Relaxed structures from a DFT study of a Si dangling bond (backed by two Ge and one O) near the interface of HfO2/SiO2 on Si0.75Ge0.25(001) strained to Si

They can include metastable forms and reference structures, such as a clean host or a free molecule. Learned potentials proposed many of the starting structures, and made any amorphous part.

A reaction's end (Ge22H5Hf33O130Si100, net moment 1 μB), relaxed in HSE06:
290
Lattice="10.8885 0 0 0 10.8885 0 1.0626 -0.3853 38.1647" pbc="T T T"
O 2.836 2.758 0.107
Si 4.044 3.848 0.239
O 8.31 8.129 0.156
Si 9.475 9.26 0.217
Si 1.587 1.745 0.342
Si 1.992 7.055 0.308
Si 4.073 9.402 0.297
Si 7.202 6.977 0.415
Si 7.493 1.793 0.508
Si 9.125 3.559 0.511
Si 0.238 8.128 1.516
Si 8.51 0.041 1.645
Ge 2.81 0.061 1.567
Si 5.669 2.765 1.626
Si 3.065 5.498 1.644
Ge 5.584 8.169 1.649
Ge 0.055 2.747 1.778
Ge 8.293 5.382 1.751
Si 4.291 1.369 2.954
Ge 1.549 4.207 3.003
Si 9.803 6.78 2.974
Si 1.507 9.508 2.987
Ge 7.014 9.61 2.979
Si 6.905 4.082 3.149
Si 4.325 6.788 3.125
Si 9.758 1.281 3.186
Si 5.606 0.034 4.383
Ge 2.923 2.731 4.364
Si 8.339 2.705 4.432
Si 0.194 5.499 4.443
Si 2.907 8.192 4.376
Ge 8.395 8.151 4.354
Si 5.642 5.46 4.528
Si 0.248 10.833 4.482
Si 1.58 1.36 5.809
Si 6.968 1.361 5.758
Si 4.248 4.096 5.794
Si 9.727 4.088 5.783
Si 1.559 6.847 5.758
Si 7.033 6.823 5.83
Si 4.279 9.541 5.773
Si 9.731 9.511 5.782
Ge 8.347 -0.003 7.14
Ge 5.603 2.709 7.149
Si 2.96 0.037 7.167
Si 0.201 2.726 7.161
Ge 2.896 5.476 7.165
Si 8.403 5.466 7.172
Ge 11.061 8.14 7.174
Si 5.65 8.188 7.167
Si 9.729 1.365 8.526
Si 1.533 4.098 8.549
Ge 6.991 4.114 8.541
Si 4.31 6.814 8.545
Ge 1.563 9.562 8.542
Si 4.284 1.362 8.59
Si 9.716 6.79 8.601
Si 6.999 9.529 8.563
Si 5.682 0.021 9.933
Si 11.027 -0.004 9.908
Ge 8.35 2.693 9.948
Si 2.939 2.788 9.898
Si 11.088 5.44 9.948
Si 5.623 5.463 9.941
Si 8.352 8.177 9.94
Ge 2.956 8.17 9.955
Si 1.543 1.39 11.125
Si 9.694 4.108 11.282
Si 1.553 6.8 11.324
Si 6.975 6.824 11.28
Si 9.687 9.538 11.347
Si 4.367 9.556 11.287
Si 6.992 1.335 11.395
Si 4.3 4.108 11.352
Ge 2.95 0.103 12.501
Ge 11.047 2.65 12.54
Si 2.973 5.531 12.697
Ge 8.323 5.471 12.684
Ge 5.676 8.183 12.745
Si 11.086 8.173 12.673
Si 8.329 -0.033 12.792
Si 5.649 2.725 12.755
Ge 1.557 4.068 13.874
Si 1.637 9.587 13.865
Si 4.278 1.325 14.07
Si 9.757 1.309 14.06
Si 6.973 4.097 14.148
Si 9.732 6.845 14.069
Si 4.231 6.904 14.184
Ge 7.028 9.514 14.343
Si 2.63 2.496 15.223
Si 10.903 5.203 15.216
Si 0.539 0.169 15.287
Si 8.695 2.961 15.308
Si 3.251 8.764 15.34
Si 5.837 5.75 15.444
Si 5.046 10.409 15.385
Si 8.247 7.825 15.624
O 1.558 1.369 15.718
O 9.799 4.095 15.771
O 7.059 6.742 15.876
H 0.772 5.807 16.33
O 8.158 2.196 16.648
O 3.048 3.292 16.572
O 11.188 10.242 16.694
H 5.282 -0.053 16.794
O 2.472 8.65 16.812
O 5.125 5.391 16.864
O 8.895 8.062 17.118
Si 1.275 9.363 17.667
Si 2.582 3.377 18.116
O 6.465 3.531 18.06
Si 7.856 2.71 18.151
O 1.064 3.979 18.232
O 10.04 5.911 18.166
Si 5.311 4.639 18.272
Si 9.789 7.498 18.357
O 11.218 8.251 18.364
O 9.219 3.472 18.629
O 2.663 1.903 18.743
O 3.821 4.212 18.778
Si 10.498 4.486 18.804
O 1.958 10.264 18.823
O 7.471 1.488 19.11
O 5.94 5.561 19.446
Si 2.053 0.751 19.675
O 9.018 7.745 19.789
O 11.437 1.253 20.044
O 6.658 10.071 20.13
Si 7.524 0.542 20.404
O 10.708 4.711 20.377
O 9.115 0.247 20.612
O 2.915 0.573 21.023
Si 6.373 5.183 20.962
Si 10.38 1.021 21.216
O 7.812 4.528 21.246
Si 9.191 7.981 21.386
Hf 5.99 8.792 21.453
O 5.266 4.161 21.595
O 6.367 6.654 21.662
O 7.056 1.209 21.788
O 3.238 5.76 21.831
O 10.35 8.94 21.778
Hf 9.702 4.455 21.988
O 4.147 8.226 22.041
O 10.025 2.405 22.058
O 9.308 6.567 22.229
O 7.843 8.552 22.198
O 2.843 3.147 22.33
O 1.552 7.706 22.311
Si 3.876 4.369 22.355
O 11.038 0.274 22.495
Si 3.01 7.189 22.532
O 5.41 10.254 22.733
Hf 3.126 1.035 22.932
O 11.267 4.801 23.31
Hf 0.694 9.234 23.292
O 2.59 9.958 23.443
Hf 7.568 6.631 23.486
Hf 6.571 0.846 23.68
O 4.882 1.933 23.73
O 1.577 1.818 23.881
O 3.832 4.599 24.009
O 6.462 5.006 23.987
Hf 10.429 1.542 24.111
O 8.845 4.861 24.106
O 8.398 1.981 24.16
O 3.342 7.21 24.204
O 5.873 7.604 24.207
Hf 1.834 3.828 24.337
Hf 4.439 9.192 24.285
O 11.454 7.825 24.82
Hf 10.416 6.03 24.89
O 8.718 7.434 24.944
O 10.633 10.61 24.893
O 6.215 10.153 25.05
O 3.706 0.328 25.226
Hf 7.489 3.604 25.176
Hf 5.034 5.914 25.152
O 10.997 3.061 25.419
O 1.368 5.482 25.614
O 6.565 1.675 25.683
Hf 4.528 2.185 25.863
O 2.706 3.004 26.052
O 5.575 4.004 26.093
Hf 2.149 7.313 26.169
O 3.701 8.771 26.182
O 6.69 6.264 26.492
O 3.748 6.023 26.669
O 8.604 9.759 26.681
O 9.78 5.993 26.766
Hf 6.822 -0.25 26.911
Hf 8.296 7.574 26.944
Hf 10.523 10.424 26.947
O 1.453 0.768 27.017
O 1.276 9.117 27.03
O 7.976 3.75 27.071
Hf 3.016 10.466 27.069
O 9.923 1.451 27.2
Hf 0.933 2.707 27.322
O 4.684 0.897 27.506
O 6.494 8.823 27.721
Hf 6.505 4.916 28.062
O 1.936 6.896 28.223
O 9.97 7.926 28.182
O 7.253 1.135 28.338
O 10.379 3.909 28.36
Hf 8.865 2.494 28.534
O 2.235 3.783 28.48
O 4.903 3.681 28.635
Hf 3.375 5.465 28.653
O 8.022 6.166 28.708
Hf 9.956 5.854 28.909
O 5.213 6.4 29.01
O 2.777 9.701 29.029
O 10.618 10.322 29.025
Hf 0.83 8.504 29.132
Hf 5.588 1.873 29.361
O 0.916 1.866 29.512
O 7.293 3.457 29.57
Hf 5.765 8.339 29.556
O 5.396 10.485 29.809
O 3.722 1.503 30.057
O 11.071 6.932 30.27
O 9.263 1.862 30.423
Hf 2.35 2.968 30.363
O 2.89 5.105 30.535
O 7.394 8.234 30.514
Hf 10.888 0.482 30.734
Hf 3.598 10.362 30.683
O 9.542 4.642 30.919
O 0.912 9.358 31.035
O 4.43 8.493 31.081
O 5.855 2.472 31.406
Hf 7.929 3.225 31.556
O 1.929 0.861 31.755
O 1.066 3.686 31.825
Si 10.586 4.493 32.131
Si 7.734 8.398 32.081
O 3.517 3.388 32.216
O 7.064 4.896 32.248
O 9.194 7.844 32.336
Hf 11.183 7.864 32.301
O 9.885 0.084 32.434
O 2.41 7.217 32.431
O 7.473 9.934 32.492
Hf 2.526 5.193 32.617
Si 4.826 2.585 32.669
O 7.822 1.692 32.793
O 11.248 5.81 32.773
O 3.168 9.835 32.843
O 6.537 7.564 32.883
O 4.235 1.107 33.031
Si 8.42 0.235 33.087
Si 2.721 0.472 33.142
O 4.736 5.963 33.116
O 9.778 3.581 33.239
Si 6.385 5.931 33.246
Hf 4.071 7.971 33.15
O 5.423 3.29 34.012
O 11.186 8.699 34.103
H 5.624 9.575 34.406
O 1.908 0.78 34.463
O 2.437 5.182 34.58
O 8.267 0.053 34.71
O 7.184 5.835 34.664
Si 9.983 3.422 34.897
H 5.166 9.308 34.943
O 3.398 7.594 34.99
O 11.507 2.876 35.246
O 8.796 2.485 35.425
O 9.623 4.894 35.442
O 9.254 7.449 35.41
O 3.485 2.51 35.498
Si 5.108 2.768 35.539
Si 10.752 8.115 35.532
Si 1.95 1.943 35.599
Si 8.481 6.046 35.628
Si 2.428 6.427 35.604
Si 7.809 1.225 35.72
O 6.197 1.546 35.662
O 11.81 6.95 35.889
O 5.44 3.752 36.798
O 10.812 9.181 36.787
O 1.86 1.243 37.055
O 2.843 5.865 37.075
O 7.862 5.976 37.125
O 8.116 0.766 37.226
H 10.679 3.606 37.355
O 4.003 7.922 38.017

A reaction's end (Ge22H5Hf33O130Si100, net moment 1 μB), relaxed in HSE06:
290
Lattice="10.8885 0 0 0 10.8885 0 1.0626 -0.3853 38.1647" pbc="T T T"
O 2.835 2.738 0.157
Si 4.039 3.835 0.214
O 8.305 8.118 0.223
Si 9.475 9.243 0.218
Si 4.052 9.356 0.244
Si 1.583 1.721 0.316
Si 1.972 7.015 0.273
Si 7.197 6.958 0.406
Si 7.501 1.78 0.474
Si 9.134 3.549 0.491
Ge 2.821 0.022 1.546
Si 0.243 8.11 1.52
Si 8.506 0.034 1.647
Si 5.675 2.751 1.612
Si 3.057 5.481 1.64
Ge 5.567 8.164 1.639
Ge 0.051 2.726 1.782
Ge 8.295 5.358 1.758
Si 4.289 1.349 2.925
Ge 1.548 4.188 2.987
Si 9.803 6.765 2.96
Si 1.511 9.498 2.978
Ge 7.005 9.596 2.962
Si 6.9 4.062 3.145
Si 4.317 6.782 3.11
Si 9.75 1.269 3.188
Si 5.6 0.022 4.386
Ge 2.924 2.711 4.364
Si 8.333 2.693 4.441
Si 0.186 5.477 4.449
Ge 8.391 8.138 4.357
Si 2.901 8.178 4.379
Si 5.636 5.452 4.519
Si 0.25 10.821 4.479
Si 1.577 1.346 5.806
Si 6.963 1.345 5.756
Si 4.247 4.084 5.784
Si 9.72 4.072 5.788
Si 1.554 6.829 5.752
Si 7.028 6.809 5.825
Si 4.273 9.527 5.772
Si 9.732 9.498 5.775
Ge 8.345 -0.02 7.147
Si 2.955 0.023 7.172
Si 0.2 2.712 7.167
Ge 5.6 2.698 7.156
Ge 2.893 5.459 7.171
Si 8.397 5.454 7.178
Ge 11.057 8.125 7.18
Si 5.647 8.176 7.171
Si 9.726 1.351 8.527
Ge 6.987 4.102 8.544
Si 4.307 6.801 8.544
Ge 1.559 9.549 8.543
Si 4.278 1.351 8.592
Si 1.529 4.084 8.555
Si 9.709 6.778 8.605
Si 6.995 9.514 8.567
Si 5.679 0.01 9.939
Si 11.023 -0.017 9.917
Si 2.935 2.776 9.909
Si 8.348 8.164 9.95
Ge 8.348 2.68 9.96
Si 11.084 5.428 9.957
Si 5.619 5.451 9.952
Ge 2.953 8.157 9.963
Si 1.539 1.377 11.131
Si 9.69 4.097 11.289
Si 1.55 6.788 11.328
Si 6.971 6.811 11.288
Si 4.365 9.543 11.291
Si 6.987 1.323 11.403
Si 4.296 4.096 11.361
Si 9.682 9.525 11.354
Ge 2.946 0.091 12.514
Ge 11.044 2.637 12.555
Si 2.969 5.523 12.706
Ge 8.317 5.456 12.703
Si 11.083 8.161 12.681
Si 8.324 -0.045 12.801
Si 5.647 2.716 12.767
Ge 5.674 8.173 12.758
Ge 1.552 4.061 13.88
Si 1.632 9.575 13.872
Si 4.274 1.317 14.079
Si 9.751 1.296 14.068
Si 9.73 6.834 14.076
Si 6.966 4.084 14.165
Si 4.225 6.897 14.192
Ge 7.026 9.503 14.353
Si 2.626 2.493 15.238
Si 10.901 5.194 15.23
Si 0.533 0.155 15.299
Si 8.689 2.943 15.328
Si 3.245 8.758 15.355
Si 5.044 10.403 15.397
Si 5.827 5.742 15.462
Si 8.249 7.815 15.639
O 1.551 1.361 15.706
O 9.795 4.082 15.759
O 7.058 6.733 15.863
H 0.776 5.798 16.338
O 3.036 3.292 16.577
O 8.16 2.175 16.66
O 11.187 10.23 16.697
H 5.289 -0.057 16.802
O 2.469 8.649 16.817
O 5.108 5.401 16.873
O 8.899 8.057 17.118
Si 1.273 9.36 17.688
O 6.466 3.542 18.015
Si 2.575 3.373 18.132
Si 7.848 2.709 18.166
O 1.058 3.98 18.229
O 10.037 5.905 18.153
Si 5.312 4.64 18.285
Si 9.787 7.489 18.373
O 11.219 8.239 18.36
O 9.217 3.471 18.617
O 2.657 1.893 18.735
O 3.821 4.205 18.777
Si 10.492 4.486 18.821
O 1.957 10.268 18.826
O 7.435 1.503 19.123
O 5.951 5.557 19.445
Si 2.053 0.753 19.697
O 9.012 7.747 19.787
O 11.437 1.257 20.047
O 6.651 10.076 20.135
Si 7.515 0.545 20.419
O 10.705 4.721 20.381
O 9.113 0.269 20.587
O 2.921 0.577 21.03
Si 6.384 5.194 20.974
Si 10.373 1.033 21.221
O 7.82 4.526 21.229
Si 9.192 7.995 21.39
Hf 5.984 8.808 21.483
O 5.268 4.178 21.592
O 6.388 6.672 21.652
O 10.364 8.949 21.747
O 7.061 1.207 21.804
O 3.232 5.766 21.823
Hf 9.701 4.466 22.012
O 4.135 8.227 21.964
O 10.023 2.42 22.051
O 9.305 6.579 22.221
O 7.856 8.575 22.206
O 2.857 3.15 22.327
O 1.548 7.714 22.303
Si 3.877 4.382 22.357
O 11.02 0.281 22.497
Si 3.012 7.205 22.514
O 5.389 10.274 22.75
Hf 3.141 1.042 22.954
O 11.274 4.811 23.308
Hf 0.692 9.24 23.289
O 2.587 9.96 23.437
Hf 7.578 6.66 23.499
Hf 6.575 0.855 23.707
O 4.89 1.951 23.74
O 1.579 1.825 23.874
O 3.831 4.622 24.005
O 6.468 5.032 23.971
Hf 10.431 1.552 24.127
O 8.851 4.875 24.099
O 8.4 1.996 24.158
O 3.355 7.241 24.183
O 5.874 7.636 24.181
Hf 1.838 3.838 24.345
Hf 4.429 9.22 24.313
O 11.457 7.834 24.814
Hf 10.421 6.037 24.905
O 10.635 10.616 24.886
O 8.73 7.449 24.95
Hf 5.039 5.934 25.143
O 6.214 10.165 25.067
O 3.706 0.336 25.216
Hf 7.483 3.62 25.173
O 11.006 3.079 25.418
O 1.38 5.495 25.61
O 6.571 1.691 25.688
Hf 4.535 2.197 25.88
O 2.713 3.015 26.051
O 5.573 4.02 26.07
Hf 2.152 7.327 26.173
O 3.705 8.786 26.195
O 6.697 6.272 26.475
O 3.756 6.045 26.657
O 8.603 9.771 26.682
O 9.795 6.005 26.775
Hf 6.815 -0.259 26.941
Hf 10.52 10.443 26.948
O 1.457 0.783 27.006
Hf 8.298 7.585 26.961
O 1.273 9.13 27.026
O 7.977 3.765 27.06
Hf 3.009 10.476 27.091
O 9.922 1.473 27.179
Hf 0.94 2.721 27.343
O 4.686 0.895 27.5
O 6.515 8.808 27.734
Hf 6.507 4.929 28.061
O 1.943 6.913 28.213
O 9.963 7.934 28.196
O 7.26 1.147 28.333
O 10.377 3.927 28.362
Hf 8.866 2.509 28.526
O 2.245 3.801 28.481
O 4.912 3.678 28.61
Hf 3.378 5.483 28.65
O 8.025 6.173 28.702
Hf 9.961 5.866 28.932
O 5.223 6.403 29.008
O 2.777 9.71 29.038
O 10.613 10.347 29.001
Hf 0.823 8.524 29.134
Hf 5.592 1.878 29.362
O 0.916 1.893 29.481
O 7.298 3.476 29.563
Hf 5.792 8.337 29.594
O 5.419 10.486 29.78
O 3.729 1.512 30.055
O 11.1 6.939 30.268
O 9.256 1.876 30.414
Hf 2.352 2.986 30.38
O 2.901 5.134 30.524
O 7.439 8.213 30.512
Hf 10.893 0.509 30.725
Hf 3.628 10.361 30.692
O 9.545 4.662 30.932
O 0.867 9.399 31.01
O 4.485 8.523 31.122
O 5.872 2.45 31.399
Hf 7.938 3.231 31.553
O 1.884 0.952 31.736
O 1.081 3.736 31.813
Si 10.605 4.529 32.139
Si 7.794 8.396 32.081
O 3.551 3.437 32.188
O 7.057 4.878 32.263
O 9.25 7.844 32.345
Hf 11.259 7.896 32.315
O 7.563 9.951 32.427
O 9.941 0.16 32.459
O 2.397 7.276 32.46
Si 4.815 2.575 32.64
Hf 2.574 5.296 32.605
O 3.018 9.838 32.738
O 7.843 1.713 32.815
O 11.247 5.842 32.795
O 6.611 7.553 32.88
O 4.189 1.107 32.978
Si 8.455 0.251 33.072
Si 2.675 0.474 33.1
O 9.802 3.598 33.248
Si 6.397 5.945 33.242
O 4.755 6.007 33.155
Hf 4.191 8.095 33.28
O 5.417 3.251 34.002
O 11.19 8.717 34.138
H 5.104 9.441 34.202
O 1.893 0.786 34.448
O 2.399 5.123 34.578
O 8.303 0.05 34.7
O 7.192 5.81 34.673
Si 9.991 3.424 34.891
O 3.362 7.537 35.031
O 11.504 2.872 35.283
O 3.492 2.48 35.532
O 8.812 2.485 35.45
Si 5.112 2.741 35.517
O 9.63 4.885 35.474
O 9.245 7.448 35.451
Si 10.752 8.095 35.533
Si 1.949 1.935 35.579
Si 8.483 6.034 35.618
Si 2.394 6.375 35.585
Si 7.825 1.214 35.693
O 6.219 1.549 35.695
O 11.782 6.915 35.923
O 5.423 3.737 36.793
O 10.81 9.161 36.81
O 1.852 1.233 37.053
O 2.79 5.797 37.083
O 7.863 5.959 37.133
O 8.132 0.739 37.214
H 5.761 9.541 37.205
H 10.721 3.63 37.364
O 3.998 7.865 38.001
